Relaxed structures: P4/nmm BiOI(001) on I4/mmm Ca4As2O(001)

5 cells of BiOI(001) on 4 of Ca4As2O(001), with [2-10] along [010]; the film is strained by +1.4% and +1.4% in the plane and +1.1% along its normal. The learned potential PET-MAD placed the film on the substrate, for up to three pairs of terminations. DFT then relaxed up to 6 Å on each side of the interface, with the rest of the substrate held and the rest of the film rigid, and the same atoms of each slab alone.

The interface (24 As, 20 Bi, 48 Ca, 20 I and 32 O atoms), relaxed in r2SCAN+rVV10:
144
Lattice="9.0607 0 0 0 9.0607 0 0 0 53.76" pbc="T T F"
Ca 0.002 0.004 7.346
Ca 4.532 0.004 7.346
Ca 0.002 4.535 7.346
Ca 4.532 4.535 7.346
As 2.263 2.263 7.752
As 6.793 2.263 7.752
As 2.263 6.793 7.752
As 6.793 6.793 7.752
O -0.001 4.529 9.817
O 4.53 4.529 9.817
O -0.001 9.06 9.817
O 4.53 9.06 9.817
Ca 2.263 0 9.864
Ca 6.793 0 9.864
Ca 4.527 2.265 9.867
Ca 9.058 2.265 9.867
Ca 2.263 4.531 9.864
Ca 6.793 4.531 9.864
Ca 4.527 6.795 9.867
Ca 9.058 6.795 9.867
As 2.265 2.265 11.965
As 6.795 2.265 11.965
As 2.265 6.795 11.965
As 6.795 6.795 11.965
Ca 0 0 12.494
Ca 4.53 0 12.494
Ca 0 4.53 12.494
Ca 4.53 4.53 12.494
Ca 2.265 2.265 14.91
Ca 6.795 2.265 14.91
Ca 2.265 6.795 14.91
Ca 6.795 6.795 14.91
As 0 0 15.439
As 4.53 0 15.439
As 0 4.53 15.439
As 4.53 4.53 15.439
Ca 2.265 0 17.541
Ca 6.795 0 17.541
Ca 0 2.265 17.541
O 2.265 2.265 17.541
Ca 4.53 2.265 17.541
O 6.795 2.265 17.541
Ca 2.265 4.53 17.541
Ca 6.795 4.53 17.541
Ca 0 6.795 17.541
O 2.265 6.795 17.541
Ca 4.53 6.795 17.541
O 6.795 6.795 17.541
As 0 0 19.644
As 4.53 0 19.644
As 0 4.53 19.644
As 4.53 4.53 19.644
Ca 2.265 2.265 20.173
Ca 6.795 2.265 20.173
Ca 2.265 6.795 20.173
Ca 6.795 6.795 20.173
Ca 0 0 22.589
Ca 4.53 0 22.589
Ca 0 4.53 22.589
Ca 4.53 4.53 22.589
As 2.265 2.265 23.118
As 6.795 2.265 23.118
As 2.265 6.795 23.118
As 6.795 6.795 23.118
Ca 2.268 0 25.233
Ca 6.798 0.001 25.243
Ca 0 2.263 25.235
Ca 4.532 2.267 25.233
Ca 2.264 4.531 25.234
Ca 6.794 4.529 25.241
Ca 0.001 6.794 25.242
Ca 4.529 6.798 25.242
O 0.004 0 25.275
O 4.531 0.003 25.269
O 0 4.527 25.275
O 4.528 4.531 25.271
As 2.269 2.265 27.34
As 6.798 2.265 27.323
As 2.265 6.796 27.323
As 6.793 6.795 27.306
Ca 0.039 0.002 27.801
Ca 4.528 0.037 27.804
Ca 0.003 4.497 27.799
Ca 4.499 4.527 27.8
I 5.028 1.334 30.933
I 8.684 3.265 30.936
I 3.296 5.004 30.936
I 1.366 8.66 30.932
I 6.865 6.835 31.058
Bi 7.773 0.475 32.844
Bi 2.334 2.304 32.826
Bi 5.953 4.134 32.844
Bi 0.503 5.927 32.843
Bi 4.162 7.747 32.845
O 3.229 0.492 34.004
O 0.521 1.404 34.003
O 6.861 2.303 34.011
O 4.143 3.201 34.003
O 1.433 4.115 34.003
O 7.78 5.019 34.02
O 5.048 5.916 34.02
O 2.332 6.833 34.011
O 8.677 7.752 34.02
O 5.945 8.648 34.021
Bi 5.052 1.401 35.214
Bi 8.676 3.213 35.214
Bi 3.24 5.026 35.214
Bi 6.864 6.838 35.214
Bi 1.428 8.65 35.214
I 7.766 0.486 37.046
I 2.329 2.298 37.046
I 5.954 4.11 37.046
I 0.517 5.922 37.046
I 4.142 7.734 37.046
I 5.052 1.396 40.317
I 8.677 3.208 40.317
I 3.24 5.02 40.317
I 6.864 6.832 40.317
I 1.428 8.644 40.317
Bi 7.764 0.494 42.147
Bi 2.327 2.306 42.147
Bi 5.952 4.118 42.147
Bi 0.515 5.93 42.147
Bi 4.139 7.742 42.147
O 3.236 0.488 43.345
O 0.519 1.394 43.343
O 6.86 2.3 43.345
O 4.143 3.206 43.343
O 1.424 4.112 43.345
O 7.767 5.018 43.343
O 5.048 5.925 43.345
O 2.331 6.83 43.343
O 8.672 7.737 43.345
O 5.955 8.643 43.343
Bi 5.051 1.399 44.537
Bi 8.675 3.211 44.537
Bi 3.238 5.023 44.537
Bi 6.863 6.835 44.537
Bi 1.426 8.647 44.537
I 7.764 0.484 46.373
I 2.327 2.296 46.373
I 5.952 4.109 46.373
I 0.515 5.921 46.373
I 4.139 7.733 46.373

The strained slab of P4/nmm BiOI(001) alone (20 Bi, 20 I and 20 O atoms), relaxed in r2SCAN+rVV10:
60
Lattice="9.0607 0 0 0 9.0607 0 0 0 28.8" pbc="T T F"
I 5.058 1.388 6.708
I 8.68 3.204 6.707
I 3.244 5.015 6.707
I 6.866 6.828 6.71
I 1.428 8.639 6.708
Bi 7.773 0.496 8.546
Bi 2.338 2.308 8.543
Bi 5.959 4.12 8.543
Bi 0.523 5.93 8.544
Bi 4.146 7.744 8.545
O 3.24 0.489 9.739
O 0.526 1.397 9.737
O 6.864 2.301 9.737
O 4.149 3.208 9.738
O 1.429 4.112 9.738
O 7.771 5.019 9.736
O 5.052 5.924 9.738
O 2.334 6.831 9.736
O 8.678 7.735 9.737
O 5.959 8.644 9.736
Bi 5.054 1.403 10.934
Bi 8.678 3.215 10.934
Bi 3.242 5.027 10.934
Bi 6.866 6.839 10.934
Bi 1.43 8.651 10.934
I 7.768 0.487 12.766
I 2.332 2.299 12.766
I 5.956 4.111 12.766
I 0.519 5.923 12.766
I 4.144 7.736 12.766
I 5.055 1.397 16.037
I 8.679 3.209 16.037
I 3.242 5.022 16.037
I 6.867 6.834 16.037
I 1.43 8.646 16.037
Bi 7.766 0.495 17.867
Bi 2.329 2.307 17.867
Bi 5.954 4.119 17.867
Bi 0.517 5.931 17.867
Bi 4.142 7.744 17.867
O 3.238 0.49 19.065
O 0.521 1.395 19.063
O 6.862 2.302 19.065
O 4.145 3.208 19.063
O 1.426 4.114 19.065
O 7.769 5.02 19.063
O 5.05 5.926 19.065
O 2.333 6.832 19.063
O 8.674 7.738 19.065
O 5.957 8.644 19.063
Bi 5.053 1.4 20.257
Bi 8.677 3.212 20.257
Bi 3.24 5.024 20.257
Bi 6.865 6.837 20.257
Bi 1.428 8.649 20.257
I 7.766 0.486 22.093
I 2.329 2.298 22.093
I 5.954 4.11 22.093
I 0.517 5.922 22.093
I 4.142 7.734 22.093
